Relaxed crystal structures

CrSi2N4 (R3m), relaxed in r2SCAN:
{"group": "R3m", "cell": {"a": 2.841, "c": 30.15}, "sites": [["Cr", "3a", 0, 0, 0], ["Si", "3a", 0, 0, 0.4288], ["Si", "3a", 0, 0, 0.2379], ["N", "3a", 0, 0, 0.3711], ["N", "3a", 0, 0, 0.2955], ["N", "3a", 0, 0, 0.7793], ["N", "3a", 0, 0, 0.554]]}

MgMoN2 (P63/mmc), relaxed in r2SCAN:
{"group": "P6_3/mmc", "cell": {"a": 2.895, "c": 10.823}, "sites": [["Mg", "2a", 0, 0, 0], ["Mo", "2b", 0, 0, 0.25], ["N", "4f", "1/3", "2/3", 0.1292]]}

CaWN2 (P63/mmc), relaxed in r2SCAN:
{"group": "P6_3/mmc", "cell": {"a": 3.014, "c": 11.4}, "sites": [["Ca", "2a", 0, 0, 0], ["W", "2c", "1/3", "2/3", 0.25], ["N", "4f", "1/3", "2/3", 0.6399]]}

SrWN2 (P63/mmc), relaxed in r2SCAN:
{"group": "P6_3/mmc", "cell": {"a": 3.071, "c": 12.034}, "sites": [["Sr", "2a", 0, 0, 0], ["W", "2c", "1/3", "2/3", 0.25], ["N", "4f", "1/3", "2/3", 0.6473]]}

CaWN2 (P21/m), relaxed in r2SCAN:
{"group": "P2_1/m", "cell": {"a": 5.386, "b": 3.083, "c": 5.888, "beta": 109.57}, "sites": [["Ca", "2e", 0.7364, 0.25, 0.4835], ["W", "2e", 0.2115, 0.25, -0.0033], ["N", "2e", 0.5259, 0.25, 0.8079], ["N", "2e", 0.9888, 0.25, 0.2373]]}

CaWN2 (P-6m2), relaxed in r2SCAN:
{"group": "P-6m2", "cell": {"a": 2.999, "c": 5.737}, "sites": [["W", "1a", 0, 0, 0], ["Ca", "1f", "2/3", "1/3", 0.5], ["N", "2h", "1/3", "2/3", 0.2192]]}
